Relaxed structures from a DFT study of As on In's site at the intrinsic stacking fault on (111) in InSb (F-43m)

They can include metastable forms, forms that only their symmetry keeps from distorting, and reference structures, such as a clean host or a free molecule. Many lattices were held, and may come from another functional. Learned potentials proposed many of the starting structures, and made any amorphous part.

A periodic cell with the fault and a point defect at one site (1 As, 59 In and 60 Sb atoms), relaxed in r2SCAN:
120
Lattice="13.928 -8.0413 0 0 16.0826 0 0 0 18.9736" pbc="T T T"
Sb 13.924 -8.038 2.83
Sb 6.96 -4.017 2.833
Sb 11.602 -4.019 2.832
Sb 4.638 0.007 2.825
Sb 9.279 0.003 2.83
Sb 13.924 0.002 2.833
Sb 2.32 4.021 2.824
Sb 6.955 4.021 2.825
Sb 11.601 4.022 2.832
Sb 4.638 8.043 2.83
Sb 9.279 8.044 2.833
Sb 2.316 12.065 2.832
In 9.281 -5.359 3.779
In 2.32 -1.335 3.774
In 6.956 -1.335 3.775
In 11.601 -1.337 3.775
In -0.001 2.685 3.774
In 4.638 2.683 3.776
In 9.277 2.684 3.774
In 13.923 2.683 3.779
In 2.318 6.699 3.774
In 6.958 6.7 3.774
In 11.602 6.704 3.774
In 4.638 10.724 3.775
Sb 9.28 -5.359 6.623
Sb 13.924 -5.357 6.618
Sb 2.318 -1.339 6.618
Sb 6.957 -1.339 6.619
Sb 11.601 -1.338 6.617
Sb 4.638 2.682 6.619
Sb 9.278 2.684 6.619
Sb 13.922 2.682 6.623
Sb 2.315 6.702 6.619
Sb 6.96 6.701 6.619
Sb 11.603 6.704 6.617
Sb 4.638 10.723 6.617
In 11.604 -6.699 7.569
In 9.28 -2.676 7.569
In 13.923 -2.678 7.566
In 2.316 1.342 7.57
In 6.959 1.342 7.572
In 11.599 1.342 7.569
In 4.637 5.363 7.571
In 9.283 5.364 7.566
In 13.924 5.364 7.569
In 2.319 9.383 7.569
In 6.958 9.381 7.569
In 4.638 13.403 7.567
Sb 11.609 -6.698 10.422
Sb 9.275 -2.673 10.423
Sb 13.92 -2.676 10.42
Sb 2.327 1.348 10.428
Sb 11.596 1.344 10.423
Sb 6.946 1.351 10.43
Sb 4.639 5.349 10.429
Sb 9.284 5.365 10.42
Sb 2.318 9.376 10.422
Sb 6.957 9.376 10.423
Sb 0.001 13.411 10.422
Sb 4.638 13.4 10.421
In 9.281 -5.359 11.367
In 2.325 -1.337 11.378
In 6.951 -1.336 11.377
In 11.597 -1.337 11.374
In 0 2.688 11.377
As 4.637 2.682 11.359
In 9.277 2.688 11.377
In 13.924 2.684 11.367
In 2.314 6.695 11.377
In 6.962 6.696 11.378
In 11.605 6.705 11.374
In 4.637 10.718 11.375
Sb 9.281 -5.357 14.225
Sb 13.921 -5.357 14.229
Sb 6.96 -1.341 14.229
Sb 11.603 -1.337 14.229
Sb 4.638 2.684 14.212
Sb 9.283 2.685 14.229
Sb 13.923 2.683 14.226
Sb 2.314 6.706 14.229
Sb 6.963 6.704 14.23
Sb 11.604 6.705 14.229
Sb 4.639 10.724 14.229
Sb 2.318 14.742 14.23
In 11.6 -6.697 15.175
In 4.639 -2.679 15.177
In 9.283 -2.678 15.175
In 13.923 -2.678 15.177
In 2.318 1.343 15.162
In 6.96 1.342 15.162
In 11.604 1.343 15.175
In 4.638 5.366 15.162
In 9.285 5.365 15.177
In 13.923 5.361 15.176
In 2.317 9.387 15.175
In 6.961 9.385 15.175
Sb 11.602 -6.699 18.019
Sb 4.638 -2.678 18.02
Sb 9.281 -2.679 18.019
Sb 13.923 -2.678 18.02
Sb 2.318 1.343 18.007
Sb 6.959 1.343 18.007
Sb 11.603 1.343 18.019
Sb 4.638 5.362 18.007
Sb 9.281 5.364 18.02
Sb 13.924 5.363 18.019
Sb 2.317 9.384 18.019
Sb 6.96 9.384 18.019
In 13.925 -8.038 18.962
In 6.96 -4.018 18.965
In 11.602 -4.019 18.965
In 4.639 0.005 18.957
In 9.28 0.003 18.962
In 13.924 0.003 18.965
In 2.319 4.022 18.957
In 6.958 4.022 18.957
In 11.603 4.023 18.965
In 4.639 8.042 18.962
In 9.281 8.044 18.965
In 2.317 12.064 18.965

A periodic cell with the fault and a point defect at one site (1 As, 59 In and 60 Sb atoms), relaxed in r2SCAN:
120
Lattice="13.928 -8.0413 0 0 16.0826 0 0 0 18.9736" pbc="T T T"
Sb 6.97 -4.025 2.829
Sb 11.615 -4.025 2.833
Sb 4.649 -0.003 2.83
Sb 9.291 -0.003 2.829
Sb 2.325 4.022 2.83
Sb 6.964 4.017 2.832
Sb 11.609 4.016 2.829
Sb 0.002 8.042 2.829
Sb 4.648 8.041 2.829
Sb 9.286 8.039 2.829
Sb 2.326 12.064 2.833
Sb 0.001 16.079 2.83
In 9.293 -5.363 3.775
In 2.325 -1.335 3.775
In 6.971 -1.344 3.771
In 11.612 -1.344 3.775
In 0.012 2.674 3.776
In 4.64 2.675 3.776
In 9.287 2.677 3.775
In 2.325 6.704 3.771
In 6.966 6.698 3.776
In 11.606 6.696 3.77
In 0.005 10.723 3.776
In 4.647 10.722 3.775
Sb 9.296 -5.365 6.618
Sb 2.323 -1.321 6.624
Sb 6.972 -1.345 6.614
Sb 11.617 -1.347 6.618
Sb 0.023 2.665 6.625
Sb 4.63 2.668 6.625
Sb 9.281 2.676 6.618
Sb 2.324 6.704 6.614
Sb 6.961 6.693 6.618
Sb 11.605 6.696 6.614
Sb 0.006 10.728 6.619
Sb 4.646 10.728 6.618
In 4.648 -2.671 7.571
In 9.295 -2.685 7.567
As 2.327 1.338 7.562
In 6.961 1.33 7.572
In 11.61 1.339 7.564
In 0.014 5.354 7.57
In 4.635 5.356 7.571
In 9.283 5.356 7.568
In 2.326 9.386 7.568
In 6.967 9.379 7.564
In 11.616 9.371 7.57
In -0.001 13.41 7.572
Sb 4.647 -2.682 10.423
Sb 9.287 -2.683 10.422
Sb 2.323 1.338 10.415
Sb 6.967 1.337 10.423
Sb 11.61 1.338 10.42
Sb 0.004 5.36 10.422
Sb 4.644 5.36 10.423
Sb 9.287 5.358 10.422
Sb 2.324 9.38 10.422
Sb 6.967 9.379 10.42
Sb 11.61 9.378 10.423
Sb 0 13.402 10.424
In 9.288 -5.364 11.373
In 2.324 -1.342 11.367
In 6.967 -1.342 11.376
In 11.607 -1.343 11.373
In 0.003 2.678 11.366
In 4.643 2.678 11.366
In 9.289 2.677 11.374
In 2.323 6.7 11.376
In 6.966 6.7 11.373
In 11.606 6.698 11.377
In 0.002 10.72 11.373
In 4.645 10.718 11.373
Sb 9.288 -5.363 14.228
Sb 2.324 -1.34 14.225
Sb 6.967 -1.342 14.23
Sb 11.611 -1.342 14.228
Sb 0.004 2.677 14.225
Sb 4.646 2.678 14.224
Sb 9.288 2.679 14.228
Sb 2.325 6.699 14.23
Sb 6.968 6.699 14.228
Sb 11.611 6.7 14.23
Sb 0.004 10.72 14.228
Sb 4.647 10.721 14.228
In 11.61 -6.701 15.175
In 4.645 -2.682 15.175
In 9.29 -2.681 15.174
In 2.326 1.34 15.172
In 6.968 1.339 15.175
In 11.61 1.339 15.173
In 0.003 5.358 15.175
In 4.647 5.359 15.175
In 9.29 5.36 15.174
In 2.326 9.38 15.174
In 6.968 9.379 15.174
In 0.005 13.399 15.175
Sb 11.61 -6.704 18.018
Sb 4.647 -2.682 18.018
Sb 9.29 -2.683 18.017
Sb 2.325 1.338 18.017
Sb 6.967 1.337 18.018
Sb 11.61 1.338 18.016
Sb 0.005 5.36 18.017
Sb 4.644 5.359 18.017
Sb 9.287 5.358 18.017
Sb 2.325 9.382 18.017
Sb 6.967 9.379 18.016
Sb 0.002 13.401 18.018
In 6.969 -4.023 18.962
In 11.612 -4.023 18.964
In 0.004 -0.002 18.962
In 4.646 -0.002 18.962
In 9.289 -0.003 18.961
In 2.325 4.019 18.962
In 6.966 4.018 18.964
In 11.609 4.019 18.961
In 0.004 8.041 18.961
In 4.646 8.04 18.961
In 9.289 8.039 18.961
In 2.325 12.062 18.965

A periodic cell with the fault and a point defect at one site (1 As, 59 In and 60 Sb atoms), relaxed in r2SCAN:
120
Lattice="13.928 -8.0413 0 0 16.0826 0 0 0 18.9736" pbc="T T T"
Sb 11.609 -4.023 2.833
Sb 0.009 0.002 2.818
Sb 4.639 0.001 2.817
Sb 9.287 -0.001 2.831
Sb 2.324 4.011 2.818
Sb 6.967 4.018 2.833
Sb 11.611 4.019 2.831
Sb 0.001 8.038 2.831
Sb 4.646 8.038 2.831
Sb 9.288 8.041 2.831
Sb 2.324 12.06 2.833
Sb 6.965 12.059 2.831
In 9.288 -5.362 3.777
In 2.325 -1.34 3.773
In 6.963 -1.34 3.77
In 11.608 -1.342 3.777
In 0.005 2.678 3.774
In 4.644 2.677 3.773
In 9.29 2.679 3.777
In 2.324 6.695 3.77
In 6.968 6.699 3.777
In 11.613 6.702 3.77
In 0.004 10.719 3.777
In 4.645 10.718 3.777
Sb 9.288 -5.364 6.621
Sb 2.323 -1.339 6.618
Sb 6.967 -1.343 6.613
Sb 11.611 -1.343 6.621
Sb 0.005 2.676 6.618
Sb 4.642 2.677 6.618
Sb 9.286 2.678 6.621
Sb 2.323 6.699 6.613
Sb 6.965 6.698 6.621
Sb 11.609 6.699 6.613
Sb 0.002 10.721 6.621
Sb 4.645 10.722 6.621
In 11.612 -6.704 7.569
In 4.644 -2.679 7.569
In 9.288 -2.682 7.567
In 2.325 1.339 7.575
In 6.964 1.336 7.569
In 11.609 1.339 7.57
In 0.005 5.356 7.569
In 4.642 5.357 7.569
In 9.289 5.36 7.567
In 2.324 9.379 7.567
In 6.966 9.379 7.57
In 0.004 13.403 7.569
Sb 11.609 -6.704 10.425
Sb 4.645 -2.682 10.425
Sb 9.285 -2.682 10.422
Sb 2.322 1.338 10.429
Sb 6.966 1.338 10.425
Sb 11.61 1.338 10.425
Sb 0.002 5.36 10.425
Sb 4.644 5.359 10.425
Sb 9.287 5.359 10.422
Sb 2.323 9.378 10.422
Sb 6.966 9.38 10.425
Sb 0.002 13.401 10.425
In 9.288 -5.363 11.375
In 6.965 -1.342 11.375
In 11.606 -1.343 11.374
In 0 2.68 11.383
In 4.645 2.678 11.382
In 9.288 2.678 11.374
In 2.323 6.698 11.375
In 6.966 6.699 11.375
In 11.607 6.698 11.374
In 0.003 10.72 11.375
In 4.643 10.718 11.374
In 2.323 14.738 11.381
Sb 9.29 -5.362 14.228
Sb 2.325 -1.338 14.238
Sb 6.969 -1.343 14.229
Sb 11.612 -1.344 14.227
Sb 0.006 2.675 14.24
Sb 4.643 2.676 14.239
Sb 9.284 2.679 14.227
Sb 2.323 6.702 14.229
Sb 6.964 6.694 14.228
Sb 11.608 6.698 14.229
Sb 0.005 10.723 14.228
Sb 4.645 10.723 14.227
In 4.65 -2.68 15.178
In 9.292 -2.683 15.175
As 2.324 1.339 15.151
In 6.967 1.334 15.178
In 11.608 1.34 15.168
In 0.006 5.36 15.177
In 4.639 5.36 15.179
In 9.286 5.358 15.175
In 2.325 9.384 15.175
In 6.965 9.377 15.168
In 11.608 9.376 15.178
In -0.001 13.403 15.178
Sb 11.607 -6.7 18.019
Sb 9.286 -2.681 18.019
Sb 13.926 -2.682 18.019
Sb 2.326 1.338 17.968
Sb 6.97 1.342 18.019
Sb 11.609 1.338 18.014
Sb 4.649 5.36 18.02
Sb 9.29 5.36 18.019
Sb 2.324 9.378 18.018
Sb 6.967 9.379 18.014
Sb 0.004 13.397 18.019
Sb 4.644 13.396 18.019
In 0.006 0.001 18.945
In 4.645 -0.002 18.945
In 2.324 4.018 18.945
In 11.606 -4.021 18.967
In 9.29 -0.001 18.965
In 6.97 4.021 18.967
In 11.609 4.017 18.964
In 0.002 8.041 18.964
In 4.647 8.041 18.964
In 9.287 8.04 18.964
In 2.324 12.057 18.967
In 6.968 12.058 18.964

A periodic cell with the fault and a point defect at one site (1 As, 59 In and 60 Sb atoms), relaxed in r2SCAN:
120
Lattice="13.928 -8.0413 0 0 16.0826 0 0 0 18.9736" pbc="T T T"
Sb 11.606 -4.022 2.829
Sb 4.636 0.011 2.841
Sb 9.281 -0.003 2.828
Sb 13.926 -0.006 2.829
Sb 2.327 4.011 2.841
Sb 6.949 4.013 2.841
Sb 11.599 4.018 2.829
Sb 4.638 8.04 2.828
Sb 9.28 8.036 2.829
Sb 13.922 8.038 2.828
Sb 2.319 12.062 2.829
Sb 6.959 12.063 2.829
In 13.924 -5.367 3.778
In 6.96 -1.338 3.776
In 11.603 -1.342 3.773
As 4.637 2.678 3.767
In 9.279 2.675 3.776
In 13.924 2.677 3.769
In 2.322 6.698 3.777
In 6.956 6.7 3.776
In 11.6 6.697 3.773
In 4.639 10.721 3.774
In 9.281 10.72 3.769
In 2.314 14.742 3.776
Sb 13.923 -5.361 6.619
Sb 6.959 -1.345 6.618
Sb 11.602 -1.341 6.617
Sb 4.64 2.68 6.582
Sb 9.284 2.682 6.618
Sb 13.923 2.678 6.615
Sb 2.314 6.7 6.619
Sb 6.964 6.699 6.618
Sb 11.605 6.701 6.617
Sb 4.639 10.719 6.617
Sb 9.281 10.72 6.615
Sb 2.319 14.738 6.618
In 9.283 -2.683 7.568
In 13.922 -2.681 7.57
In 2.32 1.34 7.555
In 6.961 1.338 7.554
In 11.603 1.339 7.568
In 4.639 5.361 7.555
In 9.286 5.361 7.57
In 13.924 5.358 7.568
In 2.317 9.382 7.568
In 6.961 9.38 7.568
In 11.601 9.381 7.568
In 4.639 13.398 7.57
Sb 9.28 -2.682 10.423
Sb 13.923 -2.682 10.424
Sb 2.321 1.34 10.414
Sb 6.956 1.34 10.414
Sb 11.602 1.338 10.423
Sb 4.639 5.354 10.414
Sb 9.281 5.358 10.424
Sb 13.924 5.36 10.423
Sb 2.317 9.378 10.423
Sb 6.96 9.379 10.423
Sb 11.604 9.379 10.423
Sb 4.639 13.399 10.424
In 13.926 -5.364 11.373
In 6.959 -1.339 11.373
In 11.601 -1.343 11.375
In 4.638 2.677 11.375
In 9.278 2.676 11.373
In 13.924 2.679 11.374
In 2.32 6.696 11.372
In 6.957 6.698 11.373
In 11.601 6.698 11.375
In 4.637 10.718 11.375
In 9.281 10.719 11.374
In 2.318 14.743 11.373
Sb 13.926 -5.364 14.228
Sb 6.961 -1.341 14.228
Sb 11.604 -1.343 14.23
Sb 4.639 2.679 14.23
Sb 9.28 2.678 14.229
Sb 13.924 2.678 14.229
Sb 2.319 6.699 14.228
Sb 6.959 6.698 14.229
Sb 11.603 6.699 14.229
Sb 4.639 10.721 14.23
Sb 9.281 10.72 14.229
Sb 2.317 14.742 14.229
In 9.282 -2.682 15.174
In 13.926 -2.683 15.177
In 2.319 1.339 15.178
In 6.96 1.338 15.178
In 11.602 1.339 15.174
In 4.638 5.359 15.177
In 9.283 5.359 15.177
In 13.925 5.359 15.174
In 2.319 9.38 15.174
In 6.96 9.378 15.174
In 11.603 9.381 15.174
In 4.639 13.401 15.177
Sb 9.282 -2.683 18.017
Sb 13.923 -2.681 18.019
Sb 2.317 1.338 18.022
Sb 6.96 1.337 18.021
Sb 11.603 1.339 18.018
Sb 4.638 5.359 18.021
Sb 9.282 5.359 18.018
Sb 13.924 5.358 18.017
Sb 2.316 9.38 18.017
Sb 6.961 9.38 18.018
Sb 11.602 9.38 18.017
Sb 4.639 13.398 18.018
In 11.603 -4.023 18.963
In 4.639 -0.001 18.967
In 9.283 -0.003 18.961
In 13.924 -0.002 18.963
In 2.32 4.018 18.968
In 6.958 4.017 18.968
In 11.603 4.019 18.963
In 4.638 8.041 18.961
In 9.282 8.039 18.963
In 13.922 8.039 18.961
In 2.318 12.06 18.963
In 6.961 12.06 18.963

A periodic cell with the fault and a point defect at one site (1 As, 59 In and 60 Sb atoms), relaxed in r2SCAN:
120
Lattice="13.928 -8.0413 0 0 16.0826 0 0 0 18.9736" pbc="T T T"
Sb 6.965 -4.021 2.829
Sb 11.607 -4.025 2.83
Sb 0.006 -0.002 2.806
Sb 4.646 0.001 2.831
Sb 9.289 -0.002 2.828
Sb 2.326 4.017 2.831
Sb 6.969 4.019 2.83
Sb 11.612 4.018 2.831
Sb 0.004 8.037 2.83
Sb 4.647 8.039 2.828
Sb 9.289 8.042 2.83
Sb 2.322 12.058 2.83
In 9.285 -5.361 3.777
In 2.326 -1.343 3.768
In 6.968 -1.341 3.774
In 11.61 -1.343 3.773
In 0.003 2.679 3.768
In 4.648 2.68 3.777
In 9.29 2.678 3.774
In 2.326 6.7 3.774
In 6.969 6.699 3.774
In 11.612 6.701 3.767
In 0.002 10.717 3.777
In 4.645 10.719 3.774
Sb 9.288 -5.363 6.619
Sb 2.321 -1.341 6.613
Sb 6.966 -1.344 6.617
Sb 11.611 -1.343 6.617
Sb 0.003 2.675 6.612
Sb 4.646 2.678 6.619
Sb 9.288 2.68 6.617
Sb 2.323 6.698 6.617
Sb 6.968 6.698 6.617
Sb 11.613 6.7 6.612
Sb 0.003 10.719 6.619
Sb 4.646 10.721 6.617
In 11.611 -6.704 7.568
In 4.643 -2.681 7.567
In 9.289 -2.681 7.566
In 2.324 1.338 7.568
In 6.968 1.336 7.566
In 11.608 1.338 7.566
In 0.003 5.356 7.567
In 4.645 5.36 7.566
In 9.292 5.361 7.567
In 2.327 9.379 7.566
In 6.967 9.378 7.566
In 0.003 13.401 7.568
Sb 11.608 -6.703 10.423
Sb 4.645 -2.683 10.423
Sb 9.287 -2.682 10.422
Sb 2.324 1.338 10.423
Sb 6.966 1.338 10.421
Sb 11.609 1.337 10.421
Sb 0.002 5.359 10.423
Sb 4.645 5.358 10.421
Sb 9.287 5.358 10.423
Sb 2.323 9.379 10.421
Sb 6.966 9.379 10.421
Sb 0.002 13.399 10.423
In 6.966 -1.342 11.373
In 11.608 -1.343 11.373
In 0.001 2.678 11.373
In 4.646 2.679 11.376
In 9.287 2.677 11.373
In 2.324 6.698 11.373
In 6.965 6.698 11.374
In 11.608 6.699 11.374
In 0.002 10.717 11.376
In 4.644 10.718 11.374
In 9.285 10.72 11.376
In 2.324 14.739 11.373
Sb 9.288 -5.362 14.231
Sb 2.326 -1.343 14.229
Sb 6.968 -1.342 14.229
Sb 11.609 -1.34 14.229
Sb 0.003 2.68 14.229
Sb 4.645 2.678 14.231
Sb 9.287 2.677 14.229
Sb 2.325 6.7 14.228
Sb 6.966 6.699 14.229
Sb 11.608 6.698 14.229
Sb 0.003 10.719 14.231
Sb 4.647 10.718 14.229
In 11.613 -6.705 15.174
In 4.648 -2.683 15.172
In 9.29 -2.682 15.176
In 2.321 1.336 15.174
In 6.966 1.337 15.176
In 11.609 1.34 15.177
In 0.004 5.362 15.172
In 4.645 5.359 15.177
In 9.287 5.358 15.173
In 2.325 9.381 15.176
In 6.968 9.379 15.177
In 0.003 13.404 15.174
Sb 11.625 -6.713 18.021
Sb 4.647 -2.684 18.016
Sb 9.292 -2.686 18.018
Sb 2.308 1.329 18.022
Sb 6.96 1.337 18.019
Sb 11.612 1.344 18.019
Sb 0.002 5.361 18.016
Sb 4.64 5.353 18.019
Sb 9.285 5.357 18.015
Sb 2.322 9.385 18.018
Sb 6.972 9.379 18.019
Sb 0.002 13.418 18.021
In 6.97 -4.024 18.962
In 11.616 -4.025 18.964
As 0.002 -0.002 18.958
In 4.639 -0.008 18.966
In 9.287 -0.001 18.959
In 2.316 4.016 18.966
In 6.963 4.017 18.964
In 11.607 4.026 18.966
In 0.003 8.043 18.963
In 4.644 8.038 18.959
In 9.293 8.034 18.965
In 2.325 12.067 18.965
